Relaxed point defects in GaAl3N4 (Pm)

Each is one defect in a periodic cell, named by the atoms that it adds and removes. Nearby atoms may have rearranged, and its site needn't be the most stable one. Unless it was free, the lattice is the bulk crystal's, which may come from another functional.

Fe in place of one Ga atom (Al24FeGa7N32, charge -1, atomic moments summing to 3.7 μB), loosely relaxed in r2SCAN:
64
Lattice="-5.0348 6.2501 -5.4107 -5.0348 -6.2501 -5.4107 -5.0419 6.2501 5.4104" pbc="T T T"
N -8.17 -1.56 -8.127
Al -10.09 1.543 -8.13
N -8.181 1.563 -8.123
N -10.71 1.567 -6.352
N -10.703 4.684 -6.372
Al -7.555 -1.564 -6.333
Al -7.56 1.561 -6.332
Al -12.602 4.708 -6.327
Al -7.555 4.686 -6.332
N -8.112 -0.002 -5.417
Ga -10.073 3.13 -5.422
N -8.114 3.119 -5.414
Fe -15.095 6.246 -5.403
N -5.665 -3.128 -3.567
Al -7.564 -0.001 -3.603
N -5.661 -0.001 -3.57
N -10.698 3.135 -3.585
Al -7.56 3.127 -3.606
N -5.659 3.12 -3.568
N -10.693 6.25 -3.567
Al -12.607 6.257 -3.625
Al -7.559 6.252 -3.6
N -5.7 6.232 -3.483
N -8.181 -1.562 -2.721
Al -5.043 -1.567 -2.72
N -3.146 -1.562 -2.726
Al -10.078 1.569 -2.72
N -8.171 1.564 -2.723
Al -5.031 1.563 -2.722
N -3.133 1.562 -2.721
Al -10.082 4.689 -2.715
N -8.184 4.68 -2.712
Al -5.044 4.689 -2.708
Al -10.086 7.811 -2.712
N -8.188 7.82 -2.711
N -10.711 1.624 -0.993
N -5.651 1.57 -0.962
N -10.711 4.699 -0.95
N -10.746 10.868 -0.975
Al -7.545 1.566 -0.922
Al -2.494 1.561 -0.918
Al -7.559 4.688 -0.92
N -5.672 4.676 -0.934
N -10.716 7.796 -0.948
Al -7.563 7.818 -0.92
N -8.014 0.02 -0.019
Ga -5.046 0 -0.008
N -3.079 0.002 -0.007
Ga -10.08 3.119 -0.007
N -8.11 3.13 -0.008
Ga -5.03 3.12 0
N -3.071 3.127 -0.005
Ga -10.074 6.249 -0.003
Ga -5.043 6.249 -0.004
N -8.109 6.252 -0.006
Ga -10.079 9.376 -0.011
N -8.11 9.38 -0.008
Al -7.569 3.121 1.805
N -5.669 3.116 1.834
Al -2.53 3.124 1.808
Al -7.56 6.249 1.807
N -5.66 6.245 1.841
Al -7.564 9.379 1.803
Al -5.054 4.679 2.713

Fe in place of one Ga atom (Al24FeGa7N32, charge +1, atomic moments summing to 3.7 μB), loosely relaxed in r2SCAN:
64
Lattice="-5.0348 6.2501 -5.4107 -5.0348 -6.2501 -5.4107 -5.0419 6.2501 5.4104" pbc="T T T"
N -8.169 -1.565 -8.124
Al -10.063 1.57 -8.119
N -8.17 1.565 -8.123
N -10.707 1.562 -6.364
N -10.711 4.692 -6.357
Al -7.559 -1.568 -6.329
Al -7.561 1.566 -6.328
Al -12.596 4.683 -6.339
Al -7.602 4.698 -6.329
Ga -5.013 -3.121 -5.388
Ga -10.067 -0.001 -5.426
N -8.102 -0.002 -5.419
Ga -10.074 3.125 -5.416
N -8.104 3.13 -5.417
Ga -5.02 3.121 -5.385
N -8.123 6.249 -5.41
Ga -10.084 6.251 -5.406
N -5.659 -3.131 -3.569
Al -7.552 0 -3.61
N -5.655 -0.002 -3.574
N -10.696 3.12 -3.566
Al -7.56 3.128 -3.605
N -5.659 3.126 -3.567
Al -7.575 6.245 -3.604
N -5.651 6.24 -3.588
Al -12.606 6.252 -3.587
N -10.706 6.25 -3.565
Al -10.06 1.551 -2.755
N -8.174 -1.561 -2.718
Al -5.041 -1.561 -2.714
N -3.137 -1.562 -2.717
N -8.171 1.561 -2.72
Al -5.04 1.557 -2.712
N -3.135 1.561 -2.718
Al -10.073 4.685 -2.721
N -8.173 4.685 -2.715
Al -5.028 4.675 -2.705
Al -10.072 7.814 -2.719
N -8.171 7.81 -2.716
N -10.702 1.501 -0.957
N -10.708 4.666 -0.953
N -5.67 4.685 -0.951
N -10.709 7.832 -0.952
Al -2.562 1.547 -0.92
Al -7.558 1.573 -0.93
N -5.674 1.56 -0.947
Al -7.558 4.691 -0.921
Al -7.56 7.811 -0.921
N -10.719 10.998 -0.946
N -8.145 0.011 0.001
Fe -0.012 0.002 -0.012
N -8.111 3.122 -0.006
Ga -5.036 3.125 -0.004
N -3.065 3.117 -0.007
Ga -10.071 6.25 -0.001
N -8.116 6.251 -0.01
N -8.114 9.382 -0.007
Al -7.561 3.125 1.81
N -5.66 3.131 1.849
Al -2.526 3.12 1.807
Al -7.567 6.25 1.798
N -5.666 6.251 1.826
Al -7.562 9.375 1.809
Al -5.03 4.704 2.661

Fe in place of one Ga atom (Al24FeGa7N32, charge +3, atomic moments summing to 1.8 μB), relaxed in r2SCAN:
64
Lattice="-5.0348 6.2501 -5.4107 -5.0348 -6.2501 -5.4107 -5.0419 6.2501 5.4104" pbc="T T T"
N -8.167 -1.57 -8.129
Al -10.038 1.626 -8.119
N -8.167 1.57 -8.129
N -10.703 1.549 -6.384
Al -12.609 4.624 -6.366
Al -7.559 -1.565 -6.322
Al -7.559 1.564 -6.322
N -10.737 4.696 -6.346
Al -7.628 4.701 -6.319
Ga -4.996 -3.063 -5.363
Ga -10.058 -0.001 -5.429
N -8.101 0 -5.418
Ga -10.076 3.12 -5.417
N -8.102 3.132 -5.42
Ga -4.996 3.062 -5.363
Ga -10.094 6.249 -5.41
N -5.604 6.25 -3.716
N -5.662 -3.115 -3.57
Al -7.54 0 -3.617
N -5.648 0 -3.574
N -10.691 3.104 -3.555
Al -7.562 3.128 -3.61
N -5.662 3.114 -3.571
N -10.723 6.249 -3.581
Al -7.631 6.25 -3.621
Al -12.608 6.25 -3.532
Al -10.043 1.538 -2.778
N -8.172 -1.56 -2.722
N -3.126 -1.56 -2.701
Al -5.04 -1.546 -2.704
Al -5.04 1.546 -2.704
N -8.173 1.56 -2.722
N -3.125 1.559 -2.701
Al -5.003 4.624 -2.708
Al -10.074 4.683 -2.725
N -8.163 4.693 -2.725
Al -10.074 7.816 -2.725
N -8.163 7.806 -2.725
Al -7.574 1.625 -0.954
N -10.709 4.668 -0.96
N -5.668 4.7 -0.973
N -10.708 7.831 -0.96
N -10.648 1.443 -0.869
Al -2.593 1.549 -0.908
N -5.702 1.553 -0.935
Al -7.557 4.706 -0.926
Al -7.557 7.794 -0.926
N -10.648 11.056 -0.869
N -8.301 0 -0.009
N -3.098 0 -0.005
Fe -0.017 -0.001 -0.009
N -8.109 3.135 0
Ga -5.042 3.129 -0.007
N -3.067 3.117 -0.009
Ga -10.069 6.25 -0.001
N -8.117 6.25 -0.006
N -8.109 9.364 -0.001
Al -7.551 3.137 1.815
Al -2.527 3.121 1.801
Al -7.571 6.25 1.799
N -5.67 6.25 1.833
Al -7.552 9.363 1.815
N -5.655 3.145 1.856
Al -5.008 4.711 2.632

Fe in place of one Ga atom (Al24FeGa7N32, charge -3, atomic moments summing to 2.1 μB), loosely relaxed in r2SCAN:
64
Lattice="-5.0348 6.2501 -5.4107 -5.0348 -6.2501 -5.4107 -5.0419 6.2501 5.4104" pbc="T T T"
N -8.123 -1.586 -8.087
Al -10.083 1.562 -8.134
N -8.168 1.576 -8.111
N -10.693 1.572 -6.362
N -10.727 4.68 -6.37
Al -7.632 4.695 -6.352
Al -7.532 -1.568 -6.313
Al -7.522 1.601 -6.316
Al -12.678 4.714 -6.274
Ga -10.06 -0.004 -5.467
N -8.089 0.01 -5.418
Ga -10.111 3.129 -5.405
N -8.153 3.129 -5.403
N -8.175 6.247 -5.407
Ga -10.145 6.254 -5.392
Ga -4.97 3.422 -5.339
N -5.672 -3.12 -3.573
Al -7.57 0.002 -3.593
N -5.672 0 -3.568
Al -12.578 3.111 -3.59
Al -7.578 3.119 -3.602
Al -12.629 6.241 -3.615
Al -7.571 6.259 -3.609
N -10.685 3.122 -3.547
N -5.715 3.069 -3.514
N -10.696 6.257 -3.515
N -5.753 6.311 -3.449
Al -5.01 4.721 -2.886
N -3.197 -1.565 -2.764
N -8.19 -1.567 -2.728
Al -5.077 -1.565 -2.722
Al -10.088 1.536 -2.676
N -3.13 1.54 -2.712
N -8.191 1.556 -2.719
Al -5.034 1.555 -2.715
Al -10.088 4.689 -2.688
N -8.198 4.682 -2.717
Al -10.097 7.844 -2.683
N -8.205 7.828 -2.707
N -10.9 10.886 -1.156
N -10.706 1.558 -0.954
N -5.647 1.572 -0.965
N -5.639 4.683 -1.005
Al -2.473 1.524 -0.899
Al -7.543 1.575 -0.926
N -10.692 4.704 -0.919
Al -7.529 4.688 -0.948
Al -7.544 7.799 -0.928
N -10.682 7.884 -0.907
N -7.887 0.065 0.001
Ga -10.078 3.071 -0.018
N -8.102 3.143 -0.025
Ga -5.018 3.131 -0.048
N -3.057 3.116 0
N -8.1 6.237 -0.021
Ga -10.072 6.297 -0.005
N -8.013 9.313 0.013
Fe -9.907 12.131 0.104
Al -7.569 3.124 1.789
N -5.669 3.115 1.781
Al -2.532 3.119 1.814
Al -7.561 6.239 1.793
N -5.661 6.258 1.783
Al -5.068 4.689 2.659

Fe in place of one Ga atom (Al24FeGa7N32, charge -2, atomic moments summing to 2.7 μB), loosely relaxed in r2SCAN:
64
Lattice="-5.0348 6.2501 -5.4107 -5.0348 -6.2501 -5.4107 -5.0419 6.2501 5.4104" pbc="T T T"
N -8.175 -1.569 -8.116
Al -10.088 1.533 -8.147
N -8.173 1.565 -8.118
N -10.707 1.573 -6.35
N -10.687 4.668 -6.384
Al -7.554 -1.568 -6.328
Al -7.555 1.568 -6.33
Al -12.591 4.698 -6.328
Al -7.538 4.701 -6.325
N -8.11 0.001 -5.416
Ga -10.067 3.129 -5.419
N -8.111 3.123 -5.413
Fe -14.956 6.292 -5.367
N -5.667 -3.128 -3.57
Al -7.568 -0.002 -3.597
N -5.664 -0.003 -3.57
N -10.704 3.135 -3.588
Al -7.563 3.128 -3.605
N -5.665 3.123 -3.569
Al -12.616 6.248 -3.626
Al -7.559 6.247 -3.607
N -10.689 6.25 -3.544
N -5.731 6.24 -3.437
N -8.177 -1.568 -2.725
Al -5.037 -1.572 -2.727
N -3.143 -1.56 -2.73
Al -10.088 1.563 -2.702
N -8.178 1.566 -2.727
Al -5.041 1.567 -2.726
N -3.149 1.558 -2.733
Al -10.088 4.684 -2.706
N -8.195 4.674 -2.71
Al -5.055 4.705 -2.725
Al -10.087 7.815 -2.705
N -8.193 7.822 -2.71
N -10.764 1.636 -1.016
N -5.657 1.579 -0.972
N -10.746 10.887 -0.994
Al -7.566 1.542 -0.916
Al -2.515 1.554 -0.918
N -10.713 4.697 -0.94
Al -7.562 4.68 -0.923
N -5.675 4.674 -0.936
N -10.713 7.806 -0.94
Al -7.559 7.816 -0.924
N -7.88 -0.008 -0.014
Ga -5.085 -0.001 -0.004
N -3.111 0.001 -0.005
Ga -10.088 3.075 -0.016
N -8.113 3.125 -0.009
Ga -5.038 3.119 -0.005
N -3.082 3.128 -0.001
N -8.109 6.249 -0.011
Ga -5.044 6.249 -0.014
Ga -10.077 6.251 -0.006
Ga -10.086 9.422 -0.017
N -8.111 9.371 -0.011
Al -7.566 3.119 1.802
N -5.669 3.115 1.83
Al -2.53 3.121 1.805
Al -7.56 6.249 1.803
N -5.662 6.249 1.828
Al -7.567 9.379 1.801
Al -5.053 4.689 2.717

Fe in place of one Ga atom (Al24FeGa7N32, atomic moments summing to 4.6 μB), relaxed in r2SCAN:
64
Lattice="-5.0348 6.2501 -5.4107 -5.0348 -6.2501 -5.4107 -5.0419 6.2501 5.4104" pbc="T T T"
N -8.173 -1.564 -8.125
Al -10.073 1.567 -8.122
N -8.172 1.562 -8.126
N -10.707 1.565 -6.358
N -10.706 4.688 -6.363
Al -7.557 -1.562 -6.329
Al -7.557 1.562 -6.33
Al -12.596 4.685 -6.332
Al -7.56 4.687 -6.33
N -8.109 0 -5.416
Ga -10.071 3.127 -5.416
N -8.107 3.124 -5.417
N -5.66 -3.124 -3.57
Al -7.56 0 -3.605
N -5.659 0 -3.571
N -10.698 3.127 -3.573
Al -7.562 3.125 -3.605
N -5.66 3.124 -3.57
Al -12.601 6.249 -3.602
N -10.697 6.25 -3.572
Al -7.565 6.25 -3.604
N -5.666 6.251 -3.548
N -8.175 -1.563 -2.718
Al -5.039 -1.561 -2.716
N -3.137 -1.563 -2.718
Al -10.076 1.563 -2.723
N -8.176 1.562 -2.718
Al -5.04 1.561 -2.715
N -3.138 1.562 -2.718
Al -10.078 4.688 -2.717
N -8.176 4.686 -2.715
Al -5.039 4.683 -2.713
Al -10.077 7.811 -2.717
N -8.176 7.814 -2.715
N -10.715 1.579 -0.961
N -5.673 1.56 -0.952
N -10.711 4.691 -0.953
N -10.711 7.809 -0.953
N -10.713 10.921 -0.962
Al -7.563 1.564 -0.921
Al -2.527 1.563 -0.919
Al -7.56 4.688 -0.919
N -5.673 4.685 -0.948
Al -7.559 7.811 -0.919
N -8.102 -0.001 -0.007
Ga -5.038 -0.001 -0.005
N -3.074 -0.001 -0.006
Fe -0.003 0 -0.003
Ga -10.074 3.131 -0.001
N -8.113 3.125 -0.006
Ga -5.038 3.122 -0.007
N -3.074 3.126 -0.006
Ga -10.075 6.25 -0.004
N -8.112 6.25 -0.006
Ga -5.038 6.249 -0.006
Ga -10.074 9.368 -0.001
N -8.112 9.374 -0.007
Al -7.564 3.125 1.806
N -5.663 3.122 1.836
Al -2.526 3.125 1.805
Al -7.564 6.25 1.805
N -5.663 6.25 1.839
Al -7.564 9.375 1.806
Al -5.041 4.686 2.686

Fe in place of one Ga atom (Al24FeGa7N32, charge +2, atomic moments summing to 2.8 μB), loosely relaxed in r2SCAN:
64
Lattice="-5.0348 6.2501 -5.4107 -5.0348 -6.2501 -5.4107 -5.0419 6.2501 5.4104" pbc="T T T"
N -8.163 -1.574 -8.117
Al -10.041 1.605 -8.108
N -8.162 1.574 -8.117
N -10.704 1.561 -6.37
Al -12.616 4.647 -6.351
N -10.734 4.703 -6.351
Al -7.554 -1.57 -6.321
Al -7.554 1.569 -6.321
Al -7.603 4.703 -6.335
Ga -5.011 -3.105 -5.378
Ga -10.061 0 -5.432
N -8.1 0 -5.422
Ga -10.076 3.129 -5.416
N -8.1 3.138 -5.421
Ga -5.011 3.104 -5.378
N -13.282 6.25 -5.377
Ga -10.082 6.249 -5.404
Fe -5.057 6.249 -5.404
N -5.661 -3.124 -3.568
Al -7.55 0 -3.616
N -5.657 0 -3.578
N -10.692 3.116 -3.564
Al -7.561 3.129 -3.608
N -5.661 3.124 -3.568
N -10.718 6.25 -3.572
Al -7.59 6.25 -3.616
N -5.582 6.251 -3.628
Al -12.61 6.25 -3.539
Al -10.061 1.542 -2.772
N -8.176 -1.56 -2.721
Al -5.046 -1.551 -2.712
N -3.137 -1.56 -2.713
N -8.177 1.56 -2.721
Al -5.046 1.55 -2.712
N -3.137 1.56 -2.713
Al -5.006 4.645 -2.697
Al -10.072 4.685 -2.723
N -8.163 4.693 -2.723
Al -10.071 7.814 -2.723
N -8.163 7.807 -2.723
N -10.704 4.664 -0.956
N -5.669 4.688 -0.959
N -10.704 7.835 -0.956
N -10.681 1.463 -0.937
N -5.699 1.546 -0.94
Al -2.569 1.546 -0.924
Al -7.582 1.602 -0.94
Al -7.558 4.697 -0.923
Al -7.558 7.802 -0.923
N -10.68 11.036 -0.938
N -3.085 -0.001 -0.004
N -8.115 3.129 -0.002
Ga -5.041 3.12 -0.005
N -3.066 3.111 -0.01
Ga -10.068 6.25 -0.002
N -8.115 6.25 -0.01
N -8.115 9.371 -0.003
Al -7.556 3.132 1.812
N -5.656 3.133 1.847
Al -2.526 3.12 1.803
Al -7.572 6.25 1.796
N -5.671 6.25 1.818
Al -7.556 9.368 1.812
Al -5.025 4.707 2.638
